Relaxed surfaces of Nd2VZrO6 (P21/c)

Miller indices refer to the conventional cell with roughly a = 5.6 Å, b = 5.9 Å, c = 9.8 Å, beta = 124.7°. A slab's termination, or an adsorbate's site, needn't be the most stable one. Unless it was free, the lattice is the bulk crystal's, which may come from another functional.

A (11-2) slab (24 Nd, 72 O, 12 V and 12 Zr atoms), relaxed in r2SCAN with the first 48 atoms held:
120
Lattice="9.8284 0 0 3.3561 14.8097 0 0 0 26.2713" pbc="T T F"
O 6.877 0.68 11.347
O 1.394 4.389 11.337
O 3.64 8.084 11.347
O 7.986 11.794 11.337
V 6.592 2.785 11.537
Zr 4.974 6.488 11.537
V 3.356 10.19 11.537
Zr 11.566 13.892 11.537
O 1.962 1.181 11.736
O 6.308 4.891 11.727
O 8.555 8.586 11.736
O 3.072 12.296 11.727
O 4.578 2.59 12.191
O 11.17 9.995 12.191
Nd 8.174 6.114 12.593
Nd 4.938 13.519 12.593
Nd 9.924 2.324 12.706
Nd 6.688 9.728 12.706
O 10.905 7.055 12.754
O 7.669 14.459 12.754
O 3.693 5.681 12.979
O 10.285 13.085 12.979
O 9.227 0.073 13.082
O 5.991 7.478 13.082
Zr 3.296 1.393 13.33
V 1.678 5.095 13.33
Zr 9.888 8.797 13.33
V 8.27 12.5 13.33
O 7.194 2.712 13.578
O 3.957 10.117 13.578
O 9.492 4.509 13.681
O 6.256 11.914 13.681
O 2.279 3.135 13.907
O 8.872 10.54 13.907
Nd 6.496 0.461 13.954
Nd 3.26 7.866 13.954
Nd 5.01 4.076 14.067
Nd 11.603 11.481 14.067
O 2.014 0.195 14.47
O 8.607 7.6 14.47
O 4.63 1.604 14.924
O 6.877 5.299 14.934
O 11.222 9.009 14.924
O 3.64 12.704 14.934
V 0 0 15.124
Zr 8.21 3.702 15.124
V 6.592 7.405 15.124
Zr 4.974 11.107 15.124
O 4.038 3.625 7.883
O 10.631 11.029 7.883
V 3.518 5.645 8.024
V 10.11 13.05 8.024
O 6.263 0.316 8.144
Zr 4.916 1.875 8.108
O 3.027 7.721 8.144
Zr 11.508 9.28 8.108
O 8.361 3.716 8.285
O 5.125 11.12 8.285
O 1.624 5.188 8.73
O 8.216 12.593 8.73
Nd 8.175 1.487 9.116
Nd 4.938 8.891 9.116
Nd 6.666 4.979 9.229
Nd 3.429 12.384 9.229
O 3.635 1.039 9.323
O 0.993 2.35 9.311
O 10.228 8.444 9.323
O 7.585 9.755 9.311
O 5.994 2.717 9.544
Zr 9.915 4.152 9.527
O 2.758 10.122 9.544
Zr 6.679 11.556 9.527
V 1.669 0.525 9.84
V 8.261 7.93 9.84
O 4.052 5.504 9.988
O 10.645 12.909 9.988
O 6.312 7.249 10.096
O 12.904 14.653 10.096
O 8.852 5.906 10.224
O 5.616 13.311 10.224
Nd 3.132 3.308 10.318
Nd 9.725 10.713 10.318
Nd 1.75 6.784 10.474
Nd 8.342 14.189 10.475
O 8.602 2.967 10.933
O 5.366 10.372 10.933
O 2.005 6.011 15.226
O 8.597 13.416 15.226
O 9.507 2.089 15.386
O 6.271 9.494 15.387
O 4.627 7.096 15.683
O 11.219 14.501 15.683
Nd 1.762 2.987 16.264
Nd 8.354 10.391 16.264
O 4.329 4.136 16.367
Nd 9.88 6.804 16.374
O 10.921 11.541 16.367
Nd 6.643 14.209 16.374
O 6.847 2.861 16.616
O 3.611 10.266 16.616
O 8.815 4.791 16.746
O 5.578 12.196 16.746
V 4.984 2.089 16.816
V 11.577 9.494 16.816
Zr 3.189 5.875 16.997
Zr 9.781 13.28 16.997
O 0.572 0.04 17.117
O 7.164 7.444 17.117
O 3.213 1.597 17.235
O 9.805 9.001 17.235
Nd 6.495 5.264 17.315
Nd 3.258 12.669 17.315
O 5.719 0.442 17.365
O 2.483 7.847 17.365
Nd 8.256 1.042 17.454
Nd 5.02 8.447 17.454
O 1.734 4.781 17.658
O 8.326 12.185 17.657
O 4.711 6.343 18.326
O 11.303 13.748 18.326

A (001) slab (32 Nd, 96 O, 16 V and 16 Zr atoms), relaxed in r2SCAN:
160
Lattice="11.1528 0 0 0 11.6976 0 0 0 31.5527" pbc="T T F"
O 2.348 3.221 7.639
O 2.348 9.07 7.639
O 0.618 0.292 7.752
O 0.618 6.141 7.752
Nd 0.302 2.582 8.078
Nd 2.802 5.41 8.054
Nd 0.302 8.431 8.078
Nd 2.802 11.259 8.054
O 4.551 4.268 9.306
O 4.551 10.117 9.306
O 3.938 1.099 9.401
O 10.191 3.949 9.443
O 3.938 6.948 9.401
O 10.191 9.798 9.443
O 9.501 1.233 9.468
O 9.501 7.081 9.468
V 2.988 2.92 9.675
Zr 10.968 5.802 9.651
V 2.988 8.769 9.675
Zr 10.968 11.651 9.651
Zr 5.613 0.044 9.937
Zr 5.613 5.892 9.937
V 8.417 2.937 9.956
O 1.743 4.716 10.044
V 8.417 8.786 9.956
O 1.743 10.565 10.044
O 1.169 1.754 10.117
O 1.169 7.603 10.117
O 6.828 1.664 10.37
O 7.236 4.622 10.362
O 6.828 7.513 10.37
O 7.236 10.471 10.362
Nd 2.657 0.37 11.678
O 3.474 2.681 11.738
Nd 0.215 3.283 11.742
O 10.712 5.615 11.726
Nd 2.657 6.219 11.678
O 3.474 8.53 11.738
Nd 0.215 9.132 11.742
O 10.712 11.463 11.726
Nd 8.395 0.332 11.792
O 9.122 2.682 11.842
Nd 5.762 3.264 11.795
O 4.977 5.638 11.804
Nd 8.395 6.181 11.792
O 9.122 8.531 11.842
Nd 5.762 9.113 11.795
O 4.977 11.487 11.804
O 1.241 1.753 13.288
O 1.811 4.634 13.251
O 1.241 7.602 13.288
O 1.811 10.483 13.251
O 6.804 1.778 13.373
O 7.398 4.656 13.351
O 6.804 7.627 13.373
O 7.398 10.505 13.351
Zr 2.923 2.921 13.746
Zr 2.923 8.77 13.746
V 5.707 0.009 13.797
Zr 8.489 2.924 13.81
V 0.132 5.841 13.758
V 5.707 5.857 13.797
Zr 8.489 8.773 13.81
V 0.132 11.69 13.758
O 4.606 4.077 14.191
O 10.179 4.085 14.221
O 4.606 9.925 14.191
O 10.179 9.934 14.221
O 4.03 1.224 14.272
O 9.592 1.19 14.251
O 9.592 7.038 14.251
O 4.03 7.072 14.272
O 2.329 3.175 15.739
O 2.329 9.024 15.739
O 0.781 0.242 15.755
O 6.354 0.251 15.814
Nd 0.066 2.576 15.762
Nd 5.624 2.577 15.771
O 7.902 3.166 15.797
Nd 3.058 5.502 15.781
Nd 8.617 5.501 15.791
O 0.781 6.091 15.755
O 6.354 6.099 15.814
Nd 0.066 8.425 15.762
Nd 5.624 8.426 15.771
O 7.902 9.015 15.797
Nd 8.617 11.35 15.791
Nd 3.058 11.351 15.781
O 9.657 1.16 17.33
O 4.654 4.147 17.282
O 10.244 4.112 17.302
O 9.657 7.009 17.33
O 4.654 9.995 17.282
O 10.244 9.961 17.302
O 4.078 1.151 17.36
O 4.078 7 17.36
Zr 0.195 -0.001 17.742
Zr 0.195 5.848 17.742
V 2.977 2.934 17.756
V 8.55 2.918 17.794
Zr 5.76 5.844 17.806
V 2.977 8.783 17.756
V 8.55 8.767 17.794
Zr 5.76 11.693 17.806
O 1.286 1.731 18.202
O 1.88 4.702 18.177
O 1.286 7.58 18.202
O 1.88 10.551 18.177
O 6.872 1.708 18.303
O 7.443 4.677 18.262
O 6.872 7.557 18.303
O 7.443 10.526 18.262
O 3.707 2.712 19.748
O 10.714 5.607 19.71
O 3.707 8.561 19.748
O 10.714 11.456 19.71
Nd 2.921 0.34 19.756
Nd 8.468 0.36 19.81
O 9.121 2.691 19.826
Nd 0.287 3.257 19.761
O 5.209 5.605 19.815
Nd 2.921 6.189 19.756
Nd 8.468 6.208 19.81
O 9.121 8.54 19.826
Nd 0.287 9.105 19.761
O 5.209 11.454 19.815
Nd 6.026 3.294 19.875
Nd 6.026 9.143 19.875
O 1.447 1.698 21.191
O 1.855 4.588 21.179
O 1.447 7.546 21.191
O 1.855 10.437 21.179
O 7.513 4.68 21.434
O 7.513 10.528 21.434
O 6.939 1.793 21.509
O 6.939 7.641 21.509
V 0.265 0.013 21.597
Zr 3.07 2.968 21.615
V 0.265 5.862 21.597
Zr 3.07 8.817 21.615
Zr 8.867 2.879 21.901
V 5.694 5.844 21.877
Zr 8.867 8.728 21.901
V 5.694 11.693 21.877
O 9.645 1.026 22.11
O 10.335 4.157 22.082
O 9.645 6.875 22.11
O 10.335 10.006 22.082
O 4.131 1.345 22.25
O 4.745 4.025 22.151
O 4.131 7.194 22.25
O 4.745 9.874 22.151
Nd 5.879 2.487 23.499
Nd 8.379 5.509 23.474
Nd 5.879 8.336 23.499
Nd 8.379 11.358 23.474
O 8.065 3.219 23.8
O 8.065 9.067 23.8
O 6.333 0.299 23.913
O 6.333 6.148 23.913
